Relaxed structures: F-43m AlP(110) on F-43m CdTe(100)

6 cells of AlP(110) on 6 of CdTe(100), with [1-1-2] along [001]; the film is strained by +3.5% and −2.5% in the plane and +0.1% along its normal. The learned potential PET-MAD placed the film on the substrate, for up to three pairs of terminations. DFT then relaxed up to 6 Å on each side of the interface, with the rest of the substrate held and the rest of the film rigid, and the same atoms of each slab alone.

The interface (60 Al, 42 Cd, 60 P and 42 Te atoms), relaxed in r2SCAN+rVV10:
204
Lattice="4.6152 4.6152 0 -13.8457 13.8457 0 0 0 53.76" pbc="T T F"
Te -0.323 2.311 6.938
Cd 2.305 2.304 6.902
Te -4.938 6.926 6.938
Cd -2.311 6.919 6.902
Te 0.319 6.923 6.933
Te -9.553 11.541 6.938
Cd -6.926 11.534 6.902
Te -4.296 11.539 6.933
Te -8.912 16.154 6.933
Cd 0 0.001 8.614
Cd -4.615 4.616 8.614
Cd 0 4.618 8.617
Cd -9.23 9.232 8.614
Cd -4.615 9.233 8.617
Cd -9.23 13.849 8.617
Te -2.309 4.63 10.264
Te 2.308 4.602 10.264
Te -6.925 9.245 10.264
Te -2.307 9.217 10.264
Te -6.922 13.833 10.264
Te -11.54 13.861 10.264
Cd -2.308 2.308 11.889
Cd 2.308 2.308 11.889
Cd -6.923 6.923 11.889
Cd -2.308 6.923 11.889
Cd -11.538 11.538 11.889
Cd -6.923 11.538 11.889
Te 0 2.308 13.521
Te -4.615 6.923 13.521
Te 0 6.923 13.521
Te -9.23 11.538 13.521
Te -4.615 11.538 13.521
Te -9.23 16.153 13.521
Cd 0 0 15.152
Cd -4.615 4.615 15.152
Cd 0 4.615 15.152
Cd -9.23 9.23 15.152
Cd -4.615 9.23 15.152
Cd -9.23 13.846 15.152
Te -2.308 4.615 16.784
Te 2.308 4.615 16.784
Te -6.923 9.23 16.784
Te -2.308 9.23 16.784
Te -11.538 13.846 16.784
Te -6.923 13.846 16.784
Cd -2.308 2.308 18.416
Cd 2.308 2.308 18.416
Cd -6.923 6.923 18.416
Cd -2.308 6.923 18.416
Cd -11.538 11.538 18.416
Cd -6.923 11.538 18.416
Te 0 2.308 20.048
Te -4.615 6.923 20.048
Te 0 6.923 20.048
Te -9.23 11.538 20.048
Te -4.615 11.538 20.048
Te -9.23 16.153 20.048
Cd 0 0 21.679
Cd -4.615 4.615 21.679
Cd 0 4.615 21.679
Cd -9.23 9.23 21.679
Cd -4.615 9.23 21.679
Cd -9.23 13.846 21.679
Te 2.291 4.557 23.204
Te -2.293 4.968 23.209
Te -11.551 13.514 23.229
Te -6.904 9.229 23.383
Te -2.277 9.502 23.364
Te -6.947 13.626 23.404
Cd -2.109 2.447 24.384
Cd -11.522 15.91 24.639
Cd -1.936 7.219 24.921
Cd -7.144 15.938 25.078
Cd -6.587 7.129 25.209
Cd -6.9 11.354 25.242
Te -0.034 2.256 26.115
Te 0.473 7.549 26.412
Te -9.543 16.058 26.53
Te -4.134 6.924 26.734
Te -9.513 10.951 26.813
Te -4.489 11.682 26.81
Cd -0.175 4.848 26.88
Cd -8.859 13.576 27.48
Cd -3.08 9.392 27.578
P -6.522 8.98 29.106
P 0.45 1.974 29.333
Al 0.371 7.856 29.277
P -1.236 9.622 29.31
Al -5.597 11.128 29.312
P -7.094 13.003 29.28
P -7.82 16.716 29.292
P -0.356 5.638 29.359
Al -5.008 7.224 29.377
Al -6.099 15.136 29.386
Al -11.849 14.201 29.854
Al 1.2 4.013 29.954
P -2.695 3.487 31.132
P -3.421 7.339 31.178
Al -7.648 8.819 31.16
P -4.106 11.303 31.181
Al -8.388 12.72 31.243
Al -9.104 16.533 31.233
Al -0.853 1.91 31.26
Al -1.736 5.623 31.263
Al -2.497 9.518 31.285
P -9.304 10.556 31.254
P -10.091 14.413 31.321
P 2.962 4.328 31.366
P 0.519 2.045 33.204
Al 1.48 4.182 33.233
P -0.286 5.836 33.16
Al -4.705 7.241 33.19
Al 0.667 7.996 33.172
P -6.378 8.957 33.178
P -1.047 9.692 33.172
Al -5.422 11.123 33.165
P -7.098 12.846 33.213
Al -11.564 14.223 33.204
Al -6.137 14.998 33.154
P -7.863 16.676 33.23
Al -0.817 1.883 35.124
P -2.533 3.575 35.124
P 2.852 4.344 35.124
Al -1.587 5.729 35.124
P -3.302 7.421 35.124
Al -7.74 8.806 35.124
Al -2.356 9.575 35.124
P -9.456 10.498 35.124
P -4.071 11.267 35.124
Al -8.51 12.652 35.124
P -10.225 14.344 35.124
Al -9.279 16.497 35.124
P 0.544 2.037 37.058
Al 1.49 4.19 37.058
P -0.225 5.883 37.058
Al -4.663 7.267 37.058
Al 0.721 8.036 37.058
P -6.379 8.96 37.058
P -0.994 9.729 37.058
Al -5.433 11.113 37.058
P -7.148 12.806 37.058
Al -11.586 14.19 37.058
Al -6.202 14.959 37.058
P -7.917 16.652 37.058
Al -0.817 1.883 38.992
P -2.533 3.575 38.991
P 2.852 4.344 38.991
Al -1.587 5.729 38.992
P -3.302 7.421 38.991
Al -7.74 8.806 38.992
Al -2.356 9.575 38.992
P -9.456 10.498 38.991
P -4.071 11.267 38.991
Al -8.51 12.652 38.992
P -10.225 14.344 38.991
Al -9.279 16.497 38.992
P 0.544 2.037 40.925
Al 1.49 4.19 40.925
P -0.225 5.883 40.925
Al -4.663 7.267 40.925
Al 0.721 8.036 40.925
P -6.379 8.96 40.925
P -0.994 9.729 40.925
Al -5.433 11.113 40.925
P -7.148 12.806 40.925
Al -11.586 14.19 40.925
Al -6.202 14.959 40.925
P -7.917 16.652 40.925
Al -0.832 1.885 42.833
Al -1.602 5.731 42.833
Al -7.755 8.808 42.833
Al -2.371 9.577 42.833
Al -8.524 12.654 42.833
Al -9.294 16.5 42.833
P -2.555 3.575 42.871
P 2.83 4.344 42.871
P -3.324 7.421 42.871
P -9.478 10.498 42.871
P -4.093 11.267 42.871
P -10.247 14.344 42.871
P 0.545 2.029 44.772
P -0.224 5.875 44.772
P -6.378 8.952 44.772
P -0.993 9.721 44.772
P -7.147 12.798 44.772
P -7.916 16.644 44.772
Al 1.493 4.178 44.861
Al -4.661 7.255 44.861
Al 0.724 8.024 44.861
Al -5.43 11.101 44.861
Al -11.584 14.178 44.861
Al -6.199 14.947 44.861
Al -1.219 1.824 46.286
Al -1.988 5.67 46.286
Al -8.141 8.747 46.286
Al -2.757 9.516 46.286
Al -8.911 12.593 46.286
Al -9.68 16.439 46.286
P -2.67 3.546 46.883
P 2.714 4.316 46.883
P -3.44 7.392 46.883
P -9.593 10.469 46.883
P -4.209 11.239 46.883
P -10.363 14.315 46.883

The strained slab of F-43m AlP(110) alone (60 Al and 60 P atoms), relaxed in r2SCAN+rVV10:
120
Lattice="4.6152 4.6152 0 -13.8457 13.8457 0 0 0 32" pbc="T T F"
P 0.406 2.008 7.14
P -0.364 5.853 7.141
P -6.517 8.932 7.142
P -1.132 9.7 7.143
P -7.287 12.778 7.14
P -8.057 16.623 7.14
Al 1.089 4.132 7.737
Al -5.066 7.209 7.738
Al 0.319 7.976 7.738
Al -5.834 11.055 7.737
Al -11.989 14.131 7.737
Al -6.604 14.901 7.737
Al -0.814 1.871 9.163
Al -1.585 5.717 9.164
Al -7.738 8.795 9.164
Al -2.354 9.564 9.165
Al -8.507 12.641 9.164
Al -9.275 16.485 9.164
P -2.533 3.568 9.253
P 2.852 4.336 9.252
P -3.303 7.414 9.252
P -9.457 10.492 9.252
P -4.072 11.261 9.252
P -10.225 14.337 9.252
P 0.52 2.036 11.156
Al 1.475 4.192 11.192
P -0.249 5.882 11.155
Al -4.68 7.27 11.193
Al 0.705 8.038 11.193
P -6.403 8.961 11.155
P -1.018 9.728 11.155
Al -5.448 11.117 11.193
P -7.172 12.806 11.155
Al -11.601 14.192 11.193
Al -6.217 14.961 11.194
P -7.941 16.651 11.156
Al -0.818 1.883 13.102
P -2.534 3.575 13.101
P 2.851 4.345 13.101
Al -1.588 5.729 13.102
P -3.303 7.421 13.101
Al -7.741 8.806 13.102
Al -2.357 9.575 13.102
P -9.457 10.498 13.101
P -4.072 11.267 13.101
Al -8.511 12.652 13.102
P -10.226 14.344 13.101
Al -9.28 16.498 13.102
P 0.543 2.037 15.035
Al 1.489 4.19 15.035
P -0.226 5.883 15.035
Al -4.664 7.267 15.035
Al 0.72 8.036 15.035
P -6.38 8.96 15.035
P -0.995 9.729 15.035
Al -5.434 11.113 15.035
P -7.149 12.806 15.035
Al -11.587 14.19 15.035
Al -6.203 14.959 15.035
P -7.918 16.652 15.035
Al -0.818 1.883 16.969
P -2.534 3.575 16.968
P 2.851 4.345 16.968
Al -1.588 5.729 16.969
P -3.303 7.421 16.968
Al -7.741 8.806 16.969
Al -2.357 9.575 16.969
P -9.457 10.498 16.968
P -4.072 11.267 16.968
Al -8.511 12.652 16.969
P -10.226 14.344 16.968
Al -9.28 16.498 16.969
P 0.543 2.037 18.902
Al 1.489 4.19 18.902
P -0.226 5.883 18.902
Al -4.664 7.267 18.902
Al 0.72 8.036 18.902
P -6.38 8.96 18.902
P -0.995 9.729 18.902
Al -5.434 11.113 18.902
P -7.149 12.806 18.902
Al -11.587 14.19 18.902
Al -6.203 14.959 18.902
P -7.918 16.652 18.902
Al -0.833 1.885 20.81
P -2.556 3.575 20.848
P 2.829 4.344 20.848
Al -1.603 5.731 20.81
P -3.325 7.421 20.848
Al -7.756 8.808 20.81
Al -2.372 9.577 20.81
P -9.479 10.498 20.848
P -4.094 11.267 20.848
Al -8.525 12.654 20.81
P -10.248 14.344 20.848
Al -9.295 16.5 20.81
P 0.544 2.029 22.75
P -0.225 5.875 22.75
P -6.379 8.952 22.75
P -0.994 9.721 22.75
P -7.148 12.798 22.75
P -7.917 16.644 22.75
Al 1.492 4.178 22.838
Al -4.662 7.255 22.838
Al 0.723 8.025 22.838
Al -5.431 11.101 22.838
Al -11.585 14.178 22.838
Al -6.2 14.947 22.838
Al -1.22 1.824 24.264
Al -1.989 5.67 24.264
Al -8.142 8.747 24.264
Al -2.758 9.516 24.264
Al -8.912 12.593 24.264
Al -9.681 16.439 24.264
P -2.671 3.547 24.86
P 2.713 4.316 24.86
P -3.441 7.393 24.86
P -9.594 10.469 24.86
P -4.21 11.239 24.86
P -10.363 14.316 24.86

The interface (60 Al, 42 Cd, 60 P and 42 Te atoms), relaxed in r2SCAN+rVV10:
204
Lattice="4.6152 4.6152 0 -13.8457 13.8457 0 0 0 56" pbc="T T F"
Te -0.024 2.299 6.959
Te -4.64 6.915 6.959
Te -9.255 11.53 6.959
Cd 0.002 0.595 9.03
Cd 0.013 4.02 9.02
Cd -4.614 5.21 9.03
Cd -4.602 8.635 9.02
Cd -9.229 9.825 9.03
Cd -9.217 13.25 9.02
Te -2.304 4.622 10.544
Te -6.919 9.237 10.544
Te -11.534 13.852 10.544
Te 2.309 4.622 10.555
Te -2.306 9.238 10.555
Te -6.921 13.853 10.555
Cd -2.283 6.926 12.199
Cd 2.286 6.935 12.201
Cd -6.898 11.541 12.199
Cd -2.329 11.551 12.201
Cd -11.514 16.157 12.199
Cd -6.944 16.166 12.201
Te 0 2.308 13.821
Te -4.615 6.923 13.821
Te 0 6.923 13.821
Te -9.23 11.538 13.821
Te -4.615 11.538 13.821
Te -9.23 16.153 13.821
Cd 0 0 15.453
Cd -4.615 4.615 15.453
Cd 0 4.615 15.453
Cd -9.23 9.23 15.453
Cd -4.615 9.23 15.453
Cd -9.23 13.846 15.453
Te -2.308 4.615 17.085
Te 2.308 4.615 17.085
Te -6.923 9.23 17.085
Te -2.308 9.23 17.085
Te -11.538 13.846 17.085
Te -6.923 13.846 17.085
Cd -2.308 2.308 18.717
Cd 2.308 2.308 18.717
Cd -6.923 6.923 18.717
Cd -2.308 6.923 18.717
Cd -11.538 11.538 18.717
Cd -6.923 11.538 18.717
Te 0 2.308 20.348
Te -4.615 6.923 20.348
Te 0 6.923 20.348
Te -9.23 11.538 20.348
Te -4.615 11.538 20.348
Te -9.23 16.153 20.348
Cd 0 0 21.98
Cd -4.615 4.615 21.98
Cd 0 4.615 21.98
Cd -9.23 9.23 21.98
Cd -4.615 9.23 21.98
Cd -9.23 13.846 21.98
Te -2.308 4.615 23.612
Te 2.308 4.615 23.612
Te -6.923 9.23 23.612
Te -2.308 9.23 23.612
Te -11.538 13.846 23.612
Te -6.923 13.846 23.612
Cd -11.253 11.545 25.11
Cd -6.825 6.896 25.215
Cd 2.216 2.338 25.277
Cd -2.277 6.906 25.275
Cd -7.128 11.578 25.253
Cd 2.151 6.902 25.38
Te -9.005 16.532 26.535
Te -4.646 11.133 26.662
Te -0.057 2.219 26.978
Te -4.542 6.347 26.994
Te -9.276 11.48 27.023
Te -0.245 6.623 27.174
Cd -9.561 14.082 27.731
Cd -5.396 8.716 28.008
Cd -13.19 13.742 28.735
Cd -2.459 5.513 28.935
Cd 0.667 4.182 28.981
Cd -4.63 12.328 29.091
Te -11.028 15.684 29.472
Te -7.373 9.771 29.577
Te -2.511 2.768 29.691
P -9.345 12.682 31.334
P -2.224 6.206 31.413
P -6.191 6.536 31.357
P -13.29 13.555 31.393
P 1.299 4.796 31.484
P -5.344 12.188 31.539
Al -1.219 1.298 31.601
Al 0.089 6.825 31.584
Al -11.056 14.328 31.674
Al -7.691 8.329 31.76
Al -4.151 7.407 31.917
Al -7.279 13.482 31.924
Al -2.438 4.643 33.324
P 0.047 8.274 33.435
Al -1.679 9.944 33.367
Al -5.577 10.755 33.438
Al -9.44 11.486 33.365
Al -8.814 16.84 33.361
P -0.967 2.749 33.455
Al 1.218 3.578 33.468
P -3.881 9.073 33.488
P -7.706 9.816 33.548
P -7.023 15.205 33.45
P -10.896 15.799 33.502
P 1.433 5.068 35.342
P -2.33 5.931 35.338
P -13.18 13.563 35.342
Al -1.039 1.421 35.404
P -6.189 6.653 35.361
Al -0.167 6.867 35.358
Al -4.042 7.624 35.392
Al -7.867 8.385 35.408
P -5.425 12.098 35.383
P -9.294 12.798 35.365
Al -7.153 13.79 35.386
Al -11.006 14.483 35.426
P -0.831 2.829 37.31
Al 1.323 3.775 37.311
Al -2.523 4.544 37.311
P -0.062 8.213 37.31
P -3.908 8.983 37.31
P -7.754 9.752 37.31
Al -1.754 9.929 37.311
Al -5.6 10.698 37.311
Al -9.446 11.467 37.311
P -6.985 15.136 37.31
P -10.831 15.905 37.31
Al -8.677 16.852 37.311
Al -0.985 1.467 39.244
P 1.477 5.137 39.244
P -2.369 5.906 39.244
P -6.215 6.675 39.244
Al -0.216 6.852 39.244
Al -4.062 7.621 39.244
Al -7.908 8.39 39.244
P -5.446 12.059 39.244
P -9.292 12.829 39.244
P -13.138 13.598 39.244
Al -7.139 13.775 39.244
Al -10.985 14.544 39.244
P -0.831 2.829 41.177
Al 1.323 3.775 41.178
Al -2.523 4.544 41.178
P -0.062 8.213 41.177
P -3.908 8.983 41.177
P -7.754 9.752 41.177
Al -1.754 9.929 41.178
Al -5.6 10.698 41.178
Al -9.446 11.467 41.178
P -6.985 15.136 41.177
P -10.831 15.905 41.177
Al -8.677 16.852 41.178
Al -0.985 1.467 43.111
P 1.477 5.137 43.111
P -2.369 5.906 43.111
P -6.215 6.675 43.111
Al -0.216 6.852 43.111
Al -4.062 7.621 43.111
Al -7.908 8.39 43.111
P -5.446 12.059 43.111
P -9.292 12.829 43.111
P -13.138 13.598 43.111
Al -7.139 13.775 43.111
Al -10.985 14.544 43.111
Al 1.325 3.76 45.019
Al -2.522 4.529 45.019
Al -1.752 9.914 45.019
Al -5.598 10.683 45.019
Al -9.444 11.452 45.019
Al -8.675 16.837 45.019
P -0.831 2.807 45.057
P -0.062 8.191 45.057
P -3.908 8.961 45.057
P -7.754 9.73 45.057
P -6.985 15.114 45.057
P -10.831 15.883 45.057
Al -0.997 1.47 47.047
P 1.469 5.138 46.959
P -2.377 5.907 46.959
P -6.223 6.676 46.959
Al -0.228 6.855 47.047
Al -4.074 7.624 47.047
Al -7.92 8.393 47.047
P -5.454 12.061 46.959
P -9.3 12.83 46.959
P -13.146 13.599 46.959
Al -7.151 13.777 47.047
Al -10.997 14.547 47.047
Al 1.264 3.374 48.473
Al -2.582 4.143 48.473
Al -1.813 9.528 48.473
Al -5.659 10.297 48.473
Al -9.505 11.066 48.473
Al -8.736 16.45 48.473
P -0.86 2.691 49.069
P -0.091 8.076 49.069
P -3.937 8.845 49.069
P -7.783 9.614 49.069
P -7.013 14.999 49.069
P -10.859 15.768 49.069
